Relaxed crystal structures

Ca3GeO (Pnma), relaxed in PBE:
{"group": "Pnma", "cell": {"a": 6.696, "b": 9.481, "c": 6.713}, "sites": [["Ca", "4c", 0.0028, 0.25, 0.0405], ["Ca", "8d", 0.2313, 0.0206, 0.7312], ["Ge", "4c", 0.4909, 0.25, -0.0014], ["O", "4a", 0, 0, 0]]}

ZnGeP2 (I-42d), relaxed in PBE:
{"group": "I-42d", "cell": {"a": 5.499, "c": 10.844}, "sites": [["Zn", "4a", 0, 0, 0], ["Ge", "4b", 0, 0, 0.5], ["P", "8d", 0.2534, 0.25, 0.125]]}

Cs2GeP2 (Ibam), relaxed in PBE:
{"group": "Ibam", "cell": {"a": 7.649, "b": 14.428, "c": 6.457}, "sites": [["Cs", "8j", 0.1712, 0.3544, 0], ["Ge", "4a", 0, 0, 0.25], ["P", "8j", 0.1546, 0.0905, 0]]}

Cs2GeCl6 (Fm-3m), relaxed in PBE:
{"group": "Fm-3m", "cell": {"a": 10.598}, "sites": [["Cs", "8c", 0.25, 0.25, 0.25], ["Ge", "4a", 0, 0, 0], ["Cl", "24e", 0.2208, 0, 0]]}

CsGeIO6 (P312), relaxed in PBE:
{"group": "P312", "cell": {"a": 5.123, "c": 6.946}, "sites": [["Cs", "1a", 0, 0, 0], ["Ge", "1d", "1/3", "2/3", 0.5], ["I", "1f", "2/3", "1/3", 0.5], ["O", "6l", 0.3864, 0.002, 0.3425]]}

NaGe2N3 (Cmc21), relaxed in PBE:
{"group": "Cmc2_1", "cell": {"a": 9.962, "b": 5.85, "c": 5.19}, "sites": [["Na", "4a", 0, 0.3386, -0.05], ["Ge", "8b", 0.1679, 0.8437, -0.0205], ["N", "8b", 0.2082, 0.8671, 0.3351], ["N", "4a", 0, 0.2591, 0.4085]]}

Na4GeSe4 (P-421c), relaxed in PBE:
{"group": "P-42_1c", "cell": {"a": 8.183, "c": 7.238}, "sites": [["Ge", "2a", 0, 0, 0], ["Se", "8e", 0.0887, 0.2283, 0.1832], ["Na", "8e", 0.1995, 0.5965, 0.0275]]}
